Relaxed structures from a DFT study of an adatom of Sn on free-standing monolayer h-BN

They can include metastable forms and reference structures, such as a clean host or a free molecule. Learned potentials proposed many of the starting structures, and made any amorphous part.

A slab (B81N81Sn, charge -2), relaxed in r2SCAN+rVV10:
163
Lattice="22.4948 0 0 -11.2474 19.4811 0 0 0 16" pbc="T T F"
N 9.997 1.441 6.549
N 12.498 1.441 6.547
B 11.248 2.162 6.55
N -4.998 10.1 6.548
N -2.499 10.101 6.536
N 0 10.101 6.534
N 2.499 10.101 6.539
B -3.749 10.822 6.537
B -1.249 10.821 6.528
B 1.25 10.821 6.529
B 3.749 10.822 6.54
N -3.748 12.264 6.53
N -1.249 12.265 6.515
N 1.25 12.265 6.516
N 3.749 12.264 6.532
B -4.999 12.987 6.547
B -2.499 12.986 6.52
B 0 12.986 6.512
B 2.5 12.986 6.521
B 4.999 12.987 6.548
N -2.499 14.429 6.519
N 0 14.429 6.508
N 2.499 14.429 6.519
B -3.75 15.151 6.537
B -1.25 15.15 6.514
B 1.25 15.15 6.513
B 3.75 15.151 6.537
N -3.748 16.593 6.544
N -1.249 16.593 6.518
N 1.25 16.593 6.517
N 3.749 16.593 6.543
B -2.501 17.315 6.534
B 0 17.315 6.52
B 2.501 17.315 6.533
N -2.5 18.757 6.544
N 0 18.757 6.528
N 2.5 18.757 6.541
B -1.251 19.478 6.539
B 1.251 19.478 6.538
N 7.497 1.44 6.582
N 14.998 1.44 6.578
B 6.242 2.16 6.619
B 8.745 2.161 6.567
B 13.75 2.161 6.564
B 16.253 2.16 6.614
N 6.247 3.605 6.616
N 8.747 3.605 6.572
N 11.248 3.605 6.557
N 13.748 3.605 6.568
N 16.248 3.605 6.61
B 4.993 4.324 6.638
B 7.495 4.325 6.59
B 9.997 4.326 6.564
B 12.499 4.326 6.562
B 15.001 4.325 6.584
B 17.502 4.324 6.633
N -2.499 5.773 6.623
N 0 5.775 6.639
N 2.499 5.773 6.626
N 4.998 5.77 6.607
N 7.498 5.77 6.582
N 9.998 5.77 6.567
N 12.498 5.77 6.565
N 14.998 5.77 6.577
N 17.497 5.77 6.601
B -3.746 6.491 6.598
B -1.248 6.491 6.613
B 1.249 6.491 6.615
B 3.747 6.491 6.603
B 6.246 6.49 6.587
B 8.747 6.491 6.573
B 11.248 6.492 6.567
B 13.749 6.491 6.569
B 16.249 6.49 6.581
N -3.749 7.936 6.568
N -1.249 7.937 6.572
N 1.25 7.937 6.573
N 3.749 7.936 6.572
N 6.248 7.935 6.571
N 8.748 7.935 6.572
N 11.248 7.935 6.572
N 13.747 7.935 6.568
N 16.247 7.935 6.566
B -4.997 8.656 6.56
B -2.498 8.656 6.558
B 0 8.657 6.56
B 2.499 8.656 6.561
B 4.998 8.656 6.565
B 7.497 8.657 6.57
B 9.998 8.658 6.576
B 12.498 8.658 6.574
B 14.998 8.657 6.566
N 4.999 10.1 6.552
N 7.498 10.1 6.57
N 9.998 10.1 6.586
N 12.497 10.1 6.585
N 14.997 10.1 6.566
B -6.248 10.822 6.558
B 6.248 10.822 6.561
B 8.748 10.824 6.586
B 11.248 10.824 6.599
B 13.747 10.824 6.583
N -6.248 12.264 6.561
N 6.248 12.264 6.563
N 8.748 12.265 6.602
N 11.248 12.265 6.626
N 13.747 12.265 6.601
B -7.499 12.989 6.59
B 7.499 12.989 6.591
B 9.998 12.992 6.636
B 12.497 12.992 6.636
N -7.497 14.428 6.607
N -4.998 14.428 6.551
N 4.998 14.428 6.552
N 7.497 14.428 6.607
B -6.25 15.152 6.586
B 6.25 15.152 6.586
N -6.247 16.592 6.602
N 6.247 16.592 6.6
B -5.001 17.315 6.578
B 5.002 17.315 6.576
N -4.999 18.757 6.591
N 5 18.757 6.588
B -6.256 19.477 6.645
B -3.753 19.478 6.572
B 3.753 19.478 6.568
B 6.256 19.477 6.641
N 4.998 1.44 6.657
N 17.498 1.44 6.653
B 3.739 2.157 6.72
B 18.756 2.157 6.716
N -1.25 3.614 6.738
N 1.25 3.614 6.739
N 3.748 3.606 6.687
N 18.747 3.606 6.682
B -2.495 4.326 6.683
B 0 4.328 6.713
B 2.495 4.326 6.686
N 9.997 14.429 6.679
N 12.498 14.429 6.679
B -8.749 15.156 6.662
B 8.749 15.156 6.661
B 11.248 15.162 6.732
N -8.745 16.591 6.695
N 8.745 16.591 6.694
B -7.502 17.316 6.663
B 7.502 17.316 6.661
N -7.498 18.756 6.683
N 7.498 18.756 6.68
N 2.502 1.441 6.813
N 19.994 1.441 6.81
N 11.248 16.591 6.822
B -9.995 17.328 6.811
B 9.996 17.328 6.81
B -8.761 19.468 6.806
B 8.761 19.468 6.805
B -1.253 2.172 6.894
B 1.253 2.172 6.896
N -9.984 18.747 6.915
N 9.984 18.747 6.915
N 0 1.461 7.023
B 11.247 19.455 7.288
Sn 0.002 1.126 9.492

A slab (B81N81Sn, charge -2, net moment 2 μB), relaxed in HSE06:
163
Lattice="22.4557 0 0 -11.2278 19.4472 0 0 0 16" pbc="T T F"
B 0 0 5.949
B 2.49 -0.001 5.944
B 9.98 0.001 5.948
B 12.476 0.001 5.948
B 19.966 -0.001 5.945
N 0 1.441 5.919
N 2.495 1.44 5.935
N 4.99 1.44 5.948
N 17.466 1.44 5.948
N 19.961 1.44 5.936
B -1.244 2.156 5.945
B 1.245 2.156 5.945
N -1.247 3.601 5.943
N 1.247 3.601 5.943
N 3.742 3.601 5.949
N 18.714 3.601 5.948
N -2.494 5.762 5.949
N 0 5.762 5.948
N 2.495 5.762 5.95
N -3.742 7.923 5.948
N -1.247 7.923 5.946
N 1.248 7.923 5.946
N 3.742 7.923 5.949
B -2.495 8.641 5.947
B 0 8.641 5.946
B 2.495 8.641 5.948
N -4.99 10.084 5.948
N -2.495 10.084 5.943
N 0 10.084 5.941
N 2.495 10.084 5.943
N 4.99 10.084 5.948
B -3.743 10.803 5.946
B -1.248 10.803 5.942
B 1.248 10.803 5.942
B 3.744 10.803 5.946
N -6.237 12.245 5.949
N -3.742 12.244 5.943
N -1.247 12.244 5.939
N 1.248 12.244 5.939
N 3.743 12.244 5.943
N 6.238 12.245 5.949
B -4.991 12.965 5.947
B -2.496 12.965 5.942
B 0 12.965 5.94
B 2.496 12.965 5.942
B 4.992 12.965 5.948
N -7.485 14.405 5.95
N -4.99 14.405 5.946
N -2.495 14.405 5.94
N 0 14.405 5.938
N 2.495 14.405 5.94
N 4.99 14.405 5.946
N 7.485 14.405 5.95
N 12.476 14.406 5.95
B -3.744 15.126 5.945
B -1.248 15.126 5.941
B 1.248 15.126 5.941
B 3.744 15.126 5.945
N -8.733 16.566 5.942
N -6.237 16.566 5.947
N -3.742 16.566 5.945
N -1.247 16.566 5.941
N 1.248 16.566 5.941
N 3.743 16.566 5.944
N 6.238 16.566 5.947
N 8.733 16.566 5.943
N 11.228 16.566 5.935
B -9.982 17.291 5.945
B -4.993 17.287 5.95
B -2.496 17.287 5.946
B 0 17.287 5.944
B 2.497 17.287 5.945
B 4.993 17.287 5.949
B 9.983 17.291 5.945
N -9.98 18.726 5.917
N -7.485 18.727 5.941
N -4.99 18.726 5.948
N -2.495 18.726 5.946
N 0 18.726 5.945
N 2.495 18.726 5.946
N 4.99 18.726 5.948
N 7.486 18.727 5.942
N 9.98 18.726 5.919
B 4.986 -0.001 5.951
B 7.483 0 5.951
B 14.973 0 5.95
B 17.47 -0.001 5.951
N 7.485 1.44 5.951
N 9.98 1.44 5.951
N 12.476 1.44 5.951
N 14.971 1.44 5.951
B 3.738 2.158 5.951
B 6.235 2.159 5.954
B 8.731 2.161 5.953
B 11.228 2.161 5.953
B 13.724 2.161 5.953
B 16.221 2.16 5.953
B 18.718 2.158 5.95
N 6.237 3.601 5.953
N 8.733 3.601 5.956
N 11.228 3.601 5.956
N 13.723 3.601 5.955
N 16.219 3.601 5.953
B -2.492 4.318 5.952
B 0 4.317 5.951
B 2.493 4.318 5.952
B 4.988 4.319 5.954
B 7.484 4.321 5.956
B 9.98 4.322 5.957
B 12.476 4.322 5.957
B 14.972 4.321 5.955
B 17.468 4.319 5.954
N 4.99 5.762 5.953
N 7.485 5.762 5.957
N 9.98 5.762 5.96
N 12.476 5.762 5.959
N 14.971 5.762 5.956
N 17.466 5.762 5.952
B -3.742 6.48 5.952
B -1.247 6.479 5.95
B 1.247 6.479 5.951
B 3.742 6.48 5.953
B 6.237 6.481 5.955
B 8.733 6.482 5.958
B 11.228 6.482 5.959
B 13.723 6.482 5.957
B 16.219 6.481 5.954
N 6.237 7.923 5.954
N 8.733 7.923 5.959
N 11.228 7.923 5.961
N 13.723 7.923 5.958
N 16.218 7.923 5.953
B -4.99 8.642 5.951
B 4.991 8.642 5.951
B 7.486 8.643 5.956
B 9.981 8.643 5.959
B 12.475 8.643 5.959
B 14.97 8.643 5.955
N 7.485 10.084 5.954
N 9.98 10.084 5.958
N 12.476 10.084 5.958
N 14.971 10.084 5.954
B -6.239 10.804 5.951
B 6.239 10.804 5.952
B 8.734 10.805 5.956
B 11.228 10.805 5.958
B 13.722 10.805 5.956
N 8.733 12.245 5.954
N 11.228 12.245 5.955
N 13.723 12.245 5.954
B -7.487 12.967 5.953
B 7.487 12.967 5.953
B 9.981 12.968 5.956
B 12.475 12.968 5.956
N 9.98 14.406 5.95
B -8.734 15.129 5.952
B -6.24 15.127 5.951
B 6.24 15.127 5.951
B 8.735 15.129 5.953
B 11.228 15.131 5.952
B -7.489 17.288 5.95
B 7.489 17.288 5.95
Sn -11.17 19.386 10.083

A slab (B81N81Sn, charge +2), relaxed in HSE06:
163
Lattice="22.4557 0 0 -11.2278 19.4472 0 0 0 16" pbc="T T F"
N -4.988 10.081 6.839
N -2.492 10.08 6.843
N 14.972 10.081 6.843
B -6.236 10.801 6.837
B -3.741 10.803 6.834
B -1.244 10.803 6.838
B 1.253 10.803 6.85
N -6.236 12.242 6.838
N -3.74 12.242 6.828
N -1.244 12.242 6.827
N 1.252 12.242 6.838
B -4.987 12.961 6.834
B -2.492 12.963 6.824
B 0.004 12.963 6.829
B 2.499 12.961 6.843
N -4.989 14.404 6.841
N -2.493 14.404 6.825
N 0.004 14.404 6.829
N 2.5 14.404 6.845
B -3.738 15.123 6.834
B -1.244 15.124 6.829
B 1.25 15.123 6.839
N -3.741 16.566 6.844
N -1.244 16.566 6.839
B -2.49 17.286 6.846
B 5.008 0.002 6.924
B 7.495 0.001 6.88
B 9.984 0.001 6.866
B 12.473 0.001 6.88
B 14.959 0.002 6.918
N 4.996 1.441 6.949
N 7.49 1.441 6.894
N 9.984 1.44 6.875
N 12.477 1.441 6.888
N 14.971 1.441 6.937
B 6.253 2.165 6.921
B 8.74 2.163 6.882
B 11.228 2.163 6.878
B 13.715 2.165 6.909
N 6.244 3.602 6.925
N 8.737 3.601 6.882
N 11.23 3.601 6.874
N 13.724 3.602 6.908
B 5.008 4.328 6.948
B 7.495 4.324 6.897
B 9.984 4.323 6.872
B 12.472 4.324 6.883
B 14.96 4.328 6.928
N -2.494 5.76 6.949
N 4.997 5.762 6.928
N 7.49 5.761 6.889
N 9.984 5.761 6.869
N 12.477 5.761 6.876
N 14.971 5.762 6.905
N 17.465 5.761 6.938
B -3.749 6.491 6.922
B -1.244 6.491 6.927
B 1.261 6.491 6.941
B 3.757 6.488 6.929
B 6.248 6.484 6.9
B 8.739 6.482 6.875
B 11.229 6.482 6.868
B 13.719 6.484 6.88
B 16.211 6.488 6.903
N -3.741 7.92 6.882
N -1.244 7.918 6.889
N 1.253 7.92 6.903
N 3.748 7.921 6.9
N 6.243 7.921 6.886
N 8.737 7.921 6.873
N 11.231 7.921 6.866
N 13.725 7.921 6.865
N 16.219 7.921 6.871
B -4.992 8.645 6.861
B -2.494 8.646 6.868
B 0.006 8.646 6.88
B 2.504 8.645 6.888
B 4.998 8.643 6.884
B 7.491 8.64 6.876
B 9.984 8.639 6.869
B 12.476 8.64 6.861
B 14.969 8.642 6.857
N 0.004 10.08 6.853
N 2.5 10.081 6.864
N 4.995 10.081 6.87
N 7.489 10.08 6.874
N 9.984 10.08 6.873
N 12.478 10.08 6.858
B 3.748 10.801 6.86
B 6.243 10.797 6.871
B 8.737 10.794 6.878
B 11.231 10.794 6.87
B 13.725 10.797 6.85
N 3.747 12.242 6.853
N 6.242 12.241 6.873
N 8.737 12.239 6.893
N 11.231 12.239 6.886
N 13.725 12.241 6.858
B 9.984 12.947 6.907
B -7.481 12.956 6.854
B 4.993 12.956 6.865
B 7.488 12.95 6.892
B 12.48 12.95 6.884
N -7.484 14.402 6.872
N 4.995 14.402 6.874
N 7.49 14.4 6.917
N 12.478 14.4 6.915
B -8.725 15.11 6.904
B -6.232 15.12 6.86
B 3.743 15.12 6.861
B 6.237 15.11 6.903
N -8.731 16.563 6.927
N -6.237 16.566 6.873
N 1.252 16.566 6.851
N 3.749 16.566 6.873
N 6.243 16.563 6.921
B -7.473 17.279 6.906
B -4.982 17.285 6.865
B 0.002 17.286 6.85
B 2.493 17.285 6.869
B 4.984 17.279 6.902
N -7.481 18.728 6.938
N -4.987 18.727 6.887
N -2.492 18.727 6.862
N 0.003 18.727 6.865
N 2.498 18.727 6.888
N 4.993 18.728 6.93
B 2.527 0.001 6.987
B 17.441 0.001 6.975
N 17.466 1.441 7.04
B -1.244 2.209 7.042
B 3.77 2.17 6.998
B 16.198 2.17 6.981
N -1.244 3.604 7.002
N 3.75 3.602 6.996
N 16.217 3.602 6.975
N 18.713 3.601 7.049
B -2.508 4.343 6.995
B 0.02 4.343 7.004
B 2.52 4.335 7.006
B 17.448 4.335 6.985
N 0.006 5.76 6.96
N 2.502 5.761 6.961
N 9.984 14.399 6.951
B 8.734 15.098 6.96
B 11.234 15.098 6.961
N 8.737 16.56 7.023
N 11.231 16.56 7.026
B -9.965 17.259 6.973
B 7.477 17.259 6.966
N -9.973 18.723 6.984
N 7.485 18.723 6.973
B -11.181 19.42 7.032
B 8.693 19.42 7.025
N 2.502 1.441 7.056
B 1.298 2.186 7.12
B 18.669 2.186 7.105
N 1.255 3.601 7.065
B 9.984 17.23 7.088
N -0.003 1.434 7.222
N 19.97 1.434 7.213
N 9.983 18.732 7.204
Sn 21.206 0.706 9.176

A slab (B81N81Sn, charge +1, net moment 1 μB), relaxed in HSE06:
163
Lattice="22.4557 0 0 -11.2278 19.4472 0 0 0 16" pbc="T T F"
N 4.995 1.434 6.738
N 7.489 1.434 6.695
N 9.984 1.434 6.677
N 12.479 1.434 6.678
N 14.974 1.434 6.701
B 6.25 2.158 6.701
B 8.74 2.156 6.677
B 11.232 2.155 6.675
B 13.724 2.155 6.69
B 16.216 2.157 6.735
N 3.748 3.595 6.738
N 6.242 3.595 6.684
N 8.737 3.595 6.669
N 11.232 3.595 6.676
N 13.726 3.595 6.698
N 16.221 3.595 6.75
B 5.002 4.32 6.703
B 7.494 4.317 6.673
B 9.986 4.316 6.672
B 12.478 4.316 6.688
B 14.97 4.317 6.723
N 4.995 5.755 6.701
N 7.49 5.756 6.675
N 9.984 5.755 6.679
N 12.479 5.755 6.695
N 14.973 5.755 6.726
B 3.75 6.478 6.725
B 6.245 6.478 6.686
B 8.739 6.476 6.679
B 11.232 6.476 6.69
B 13.725 6.476 6.711
B 16.218 6.477 6.747
N 3.746 7.915 6.718
N 6.242 7.916 6.691
N 8.737 7.916 6.689
N 11.232 7.916 6.702
N 13.726 7.916 6.718
N 16.221 7.916 6.741
B 2.5 8.637 6.731
B 4.996 8.637 6.701
B 7.491 8.636 6.691
B 9.985 8.635 6.701
B 12.478 8.635 6.717
B 14.972 8.635 6.733
N -4.988 10.076 6.749
N -2.492 10.075 6.747
N 0.003 10.075 6.736
N 2.498 10.075 6.714
N 4.994 10.076 6.697
N 7.489 10.076 6.698
N 9.984 10.076 6.715
N 12.479 10.076 6.736
N 14.973 10.076 6.745
B -3.74 10.796 6.748
B -1.245 10.797 6.735
B 1.251 10.797 6.717
B 3.747 10.797 6.699
B 6.242 10.796 6.695
B 8.737 10.794 6.71
B 11.231 10.793 6.736
N -1.245 12.237 6.725
N 1.251 12.237 6.702
N 3.747 12.237 6.688
N 6.242 12.237 6.693
N 8.737 12.237 6.72
B -2.492 12.957 6.739
B 0.003 12.957 6.708
B 2.498 12.957 6.688
B 4.994 12.956 6.684
B 7.488 12.954 6.706
N -2.493 14.399 6.741
N 0.003 14.398 6.701
N 2.499 14.398 6.678
N 4.995 14.399 6.677
N 7.49 14.398 6.709
B -1.244 15.118 6.718
B 1.251 15.118 6.685
B 3.745 15.118 6.673
B 6.24 15.116 6.688
B 8.734 15.111 6.74
N -1.245 16.56 6.712
N 1.251 16.56 6.68
N 3.747 16.56 6.67
N 6.244 16.56 6.688
N 8.738 16.558 6.739
B -2.49 17.28 6.729
B 0.003 17.28 6.691
B 2.498 17.28 6.673
B 4.991 17.279 6.681
B 7.485 17.277 6.711
N -2.493 18.721 6.712
N 0.003 18.72 6.683
N 2.499 18.721 6.675
N 4.994 18.721 6.695
N 7.489 18.722 6.73
B -3.735 19.442 6.721
B -1.242 19.441 6.689
B 1.25 19.441 6.677
B 3.743 19.442 6.689
B 6.234 19.442 6.726
N 2.503 1.436 6.812
N 17.469 1.435 6.757
B 3.762 2.163 6.753
B 18.705 2.159 6.817
N 18.715 3.594 6.836
B 2.507 4.322 6.781
B 17.462 4.318 6.788
N -2.493 5.754 6.834
N 0.003 5.752 6.837
N 2.499 5.753 6.764
N 17.468 5.755 6.78
B -1.247 6.478 6.822
B 1.253 6.478 6.788
B 18.712 6.478 6.795
N -3.74 7.915 6.772
N -1.245 7.913 6.786
N 1.251 7.913 6.762
B -2.494 8.637 6.768
B 0.003 8.637 6.762
B 17.467 8.636 6.752
B 13.726 10.793 6.754
B 16.22 10.795 6.755
N -6.236 12.237 6.776
N -3.741 12.237 6.751
N 11.231 12.236 6.762
N 13.726 12.237 6.786
B 12.479 12.95 6.797
B -4.987 12.956 6.773
B 9.983 12.951 6.75
B 14.974 12.953 6.8
N -7.484 14.398 6.841
N -4.989 14.399 6.793
N 9.985 14.398 6.772
N 12.478 14.397 6.847
B -6.233 15.114 6.829
B -3.739 15.118 6.767
B 11.23 15.106 6.833
N -6.237 16.561 6.846
N -3.742 16.56 6.765
B -4.984 17.279 6.792
B 9.977 17.266 6.787
N -4.988 18.721 6.764
N 9.981 18.717 6.761
B -6.224 19.444 6.784
B 8.721 19.441 6.776
B 2.525 0.003 6.906
N 19.965 1.433 6.862
B 1.273 2.172 6.895
N -1.245 3.592 6.923
N 1.252 3.593 6.857
B 0.002 4.322 6.879
B 19.954 4.321 6.864
B 13.727 15.107 6.877
N -8.732 16.56 6.943
N 11.231 16.56 6.881
B -7.476 17.274 6.893
N -7.483 18.722 6.869
B 11.202 19.423 6.885
B 21.186 2.167 6.951
B 12.478 17.251 6.973
N 0.009 1.425 7.062
N -9.983 18.731 7.081
Sn 0.72 0.432 9.331

A slab (B81N81Sn, charge +1, net moment 1 μB), relaxed in HSE06:
163
Lattice="22.4557 0 0 -11.2278 19.4472 0 0 0 16" pbc="T T F"
N -1.251 12.247 6.646
B -2.498 12.966 6.646
N -2.5 14.408 6.649
B 7.488 0.005 6.743
B 9.979 0.004 6.697
B 12.471 0.004 6.688
B 14.963 0.004 6.708
B 17.453 0.006 6.745
N 9.977 1.443 6.708
N 12.472 1.443 6.692
N 14.966 1.443 6.704
N 17.461 1.444 6.732
B 8.733 2.165 6.734
B 11.225 2.164 6.699
B 13.717 2.165 6.695
B 16.209 2.166 6.713
B 18.702 2.169 6.746
N 8.73 3.604 6.736
N 11.224 3.604 6.702
N 13.719 3.604 6.694
N 16.214 3.604 6.705
N 18.708 3.604 6.734
B 9.978 4.324 6.717
B 12.471 4.324 6.696
B 14.965 4.325 6.695
B 17.458 4.326 6.711
B 19.953 4.327 6.747
N -2.499 5.763 6.723
N 7.483 5.764 6.747
N 9.977 5.764 6.719
N 12.472 5.764 6.699
N 14.966 5.764 6.691
N 17.461 5.764 6.698
B -1.252 6.485 6.726
B 8.731 6.484 6.733
B 11.225 6.483 6.712
B 13.719 6.483 6.694
B 16.213 6.485 6.688
B 18.708 6.485 6.699
N -3.746 7.924 6.679
N -1.251 7.923 6.695
N 1.245 7.923 6.72
N 3.74 7.924 6.737
N 6.235 7.924 6.743
N 8.73 7.925 6.74
N 11.225 7.924 6.725
N 13.719 7.925 6.7
N 16.214 7.925 6.681
B -2.499 8.645 6.675
B -0.003 8.645 6.693
B 2.493 8.645 6.716
B 4.988 8.645 6.735
B 7.483 8.643 6.746
B 9.977 8.642 6.744
B 12.472 8.641 6.722
B 14.967 8.643 6.691
B 17.462 8.644 6.673
N -4.994 10.086 6.666
N -2.499 10.085 6.657
N -0.003 10.085 6.669
N 2.493 10.085 6.696
N 4.988 10.086 6.73
N 12.472 10.085 6.746
N 14.966 10.086 6.698
B -3.746 10.805 6.655
B -1.25 10.806 6.655
B 1.245 10.806 6.675
B 3.74 10.805 6.71
B 13.72 10.8 6.732
B 16.215 10.803 6.681
N -6.243 12.247 6.685
N -3.747 12.247 6.65
N 1.245 12.247 6.665
N 3.741 12.247 6.708
B -4.992 12.965 6.665
B -0.003 12.967 6.652
B 2.492 12.967 6.684
B 4.987 12.966 6.742
B 14.969 12.96 6.722
N -7.491 14.407 6.727
N -4.996 14.409 6.67
N -0.003 14.408 6.652
N 2.493 14.408 6.684
N 4.989 14.409 6.748
B -6.237 15.125 6.701
B -3.744 15.128 6.666
B -1.25 15.128 6.653
B 1.244 15.128 6.668
B 3.738 15.128 6.714
N -6.242 16.57 6.731
N -3.747 16.57 6.689
N -1.251 16.569 6.665
N 1.245 16.569 6.673
N 3.74 16.569 6.714
B -4.986 17.29 6.728
B -2.495 17.29 6.685
B -0.003 17.29 6.672
B 2.49 17.29 6.692
B 4.982 17.29 6.74
N -2.499 18.73 6.706
N -0.004 18.73 6.683
N 2.491 18.73 6.694
N 4.986 18.73 6.731
B 4.999 0.007 6.833
B 19.94 0.012 6.793
N 7.483 1.443 6.761
N 19.955 1.444 6.779
B 6.242 2.166 6.801
B 21.196 2.171 6.813
N -1.252 3.602 6.788
N 3.741 3.602 6.845
N 6.236 3.603 6.791
B -0.005 4.327 6.802
B 2.495 4.327 6.831
B 4.992 4.326 6.804
B 7.485 4.325 6.756
N -0.003 5.761 6.762
N 2.492 5.762 6.787
N 4.988 5.763 6.775
B 1.245 6.485 6.757
B 3.741 6.485 6.766
B 6.237 6.485 6.754
N 7.483 10.086 6.762
N 9.978 10.085 6.774
B 6.235 10.804 6.753
B 8.73 10.801 6.787
B 11.225 10.798 6.784
N 6.237 12.247 6.771
N 8.731 12.246 6.828
N 11.225 12.245 6.836
N 13.718 12.246 6.756
B 7.481 12.962 6.816
B 12.474 12.954 6.821
N 7.485 14.409 6.841
B 6.231 15.127 6.791
B 13.726 15.114 6.783
N -8.733 16.566 6.769
N 6.235 16.57 6.782
B -7.473 17.289 6.787
B 7.471 17.292 6.811
N -4.993 18.73 6.766
N 7.48 18.73 6.78
N 9.973 18.731 6.849
B 22.431 0.02 6.929
N -0.004 1.441 6.887
N 2.493 1.44 6.947
N 4.989 1.442 6.852
B 1.247 2.171 6.902
B 3.749 2.169 6.881
N 1.245 3.6 6.853
B 9.976 12.955 6.867
N 9.98 14.407 6.939
N 12.472 14.408 6.874
B 8.723 15.121 6.895
N 8.73 16.57 6.887
B -9.954 17.271 6.901
B 9.95 17.298 6.928
N -7.489 18.728 6.882
B 2.518 0.015 6.977
B 11.226 15.098 6.971
N 11.23 16.576 7.091
N -9.988 18.719 7.093
Sn 11.765 17.695 9.354

A slab (B81N81Sn, net moment 2 μB), relaxed in HSE06:
163
Lattice="22.4557 0 0 -11.2278 19.4472 0 0 0 16" pbc="T T F"
B 7.479 0.004 6.521
B 9.973 0.004 6.51
B 12.468 0.004 6.517
B 14.963 0.004 6.535
N 7.478 1.445 6.517
N 9.973 1.445 6.504
N 12.468 1.445 6.511
N 14.963 1.445 6.529
B 6.231 2.165 6.531
B 8.726 2.165 6.507
B 11.221 2.165 6.504
B 13.715 2.165 6.516
B 16.21 2.165 6.539
N 6.231 3.605 6.523
N 8.725 3.605 6.502
N 11.221 3.605 6.498
N 13.716 3.605 6.51
N 16.21 3.605 6.532
B 4.983 4.326 6.534
B 7.478 4.326 6.51
B 9.973 4.326 6.497
B 12.468 4.326 6.501
B 14.963 4.326 6.517
B 17.458 4.326 6.541
N 4.983 5.766 6.528
N 7.478 5.766 6.506
N 9.973 5.766 6.494
N 12.468 5.766 6.496
N 14.963 5.766 6.511
N 17.458 5.766 6.532
B 3.735 6.486 6.539
B 6.23 6.487 6.517
B 8.725 6.486 6.499
B 11.22 6.486 6.494
B 13.716 6.486 6.501
B 16.21 6.486 6.519
B 18.705 6.487 6.539
N -3.75 7.927 6.532
N -1.255 7.927 6.546
N 1.24 7.927 6.548
N 3.735 7.927 6.535
N 6.23 7.927 6.517
N 8.725 7.927 6.5
N 11.22 7.927 6.494
N 13.716 7.927 6.499
N 16.211 7.927 6.513
B -2.503 8.647 6.537
B -0.007 8.647 6.545
B 2.488 8.647 6.542
B 4.983 8.647 6.527
B 7.478 8.647 6.51
B 9.973 8.647 6.499
B 12.468 8.647 6.497
B 14.963 8.647 6.505
B 17.458 8.647 6.521
N -4.998 10.088 6.517
N -2.502 10.088 6.532
N -0.007 10.088 6.541
N 2.488 10.088 6.54
N 4.983 10.088 6.529
N 7.478 10.088 6.515
N 9.973 10.088 6.504
N 12.468 10.088 6.501
N 14.963 10.088 6.506
B -3.75 10.808 6.523
B -1.255 10.808 6.535
B 1.24 10.808 6.54
B 3.735 10.808 6.536
B 6.23 10.808 6.525
B 8.725 10.808 6.514
B 11.22 10.808 6.508
B 13.716 10.808 6.507
B 16.211 10.808 6.512
N -6.245 12.248 6.515
N -3.75 12.249 6.521
N -1.255 12.249 6.531
N 1.24 12.249 6.538
N 3.735 12.249 6.538
N 6.23 12.249 6.532
N 8.725 12.248 6.525
N 11.22 12.248 6.52
N 13.716 12.248 6.516
B -4.998 12.969 6.519
B -2.503 12.969 6.525
B -0.007 12.969 6.534
B 2.488 12.969 6.538
B 4.983 12.969 6.538
B 7.478 12.969 6.535
B 9.973 12.968 6.531
B 12.468 12.968 6.529
B 14.963 12.968 6.52
N -7.493 14.409 6.533
N -4.998 14.409 6.523
N -2.503 14.409 6.523
N -0.007 14.409 6.53
N 2.488 14.409 6.537
N 4.983 14.409 6.543
N 7.478 14.409 6.547
N 9.973 14.409 6.549
B -6.245 15.129 6.535
B -3.75 15.13 6.523
B -1.255 15.13 6.524
B 1.24 15.13 6.532
B 3.735 15.13 6.541
B 6.23 15.13 6.549
N -6.245 16.57 6.547
N -3.75 16.57 6.523
N -1.255 16.57 6.519
N 1.24 16.57 6.527
N 3.735 16.57 6.54
B -4.997 17.291 6.535
B -2.502 17.291 6.518
B -0.007 17.29 6.52
B 2.488 17.29 6.532
B 4.983 17.291 6.548
N -4.997 18.731 6.534
N -2.502 18.731 6.514
N -0.007 18.731 6.514
N 2.488 18.731 6.527
N 4.983 18.731 6.547
B 4.986 0.005 6.56
B 17.457 0.004 6.56
B 19.951 0.005 6.596
N -0.008 1.446 6.625
N 2.489 1.446 6.61
N 4.983 1.445 6.555
N 17.458 1.445 6.557
N 19.953 1.445 6.591
B 1.24 2.167 6.612
B 3.738 2.167 6.572
B 18.705 2.165 6.569
B 21.198 2.167 6.598
N -1.255 3.606 6.577
N 1.24 3.605 6.582
N 3.736 3.606 6.553
N 18.705 3.605 6.558
B -0.008 4.326 6.575
B 2.488 4.326 6.564
B 19.953 4.326 6.563
N -2.503 5.766 6.552
N -0.007 5.766 6.562
N 2.488 5.766 6.552
B -1.255 6.486 6.554
B 1.24 6.486 6.555
N 12.468 14.409 6.552
B 8.725 15.129 6.559
B 11.22 15.127 6.569
B 13.716 15.127 6.559
N -8.739 16.569 6.595
N 6.231 16.57 6.556
N 8.726 16.57 6.578
N 11.22 16.569 6.608
B -7.491 17.289 6.585
B 7.477 17.291 6.571
B 9.971 17.289 6.609
N -7.491 18.731 6.596
N 7.477 18.731 6.574
N 9.972 18.731 6.623
B 2.501 0.011 6.675
B 22.436 0.011 6.689
B 12.469 17.275 6.673
N -9.987 18.73 6.789
Sn -9.97 18.719 9.506
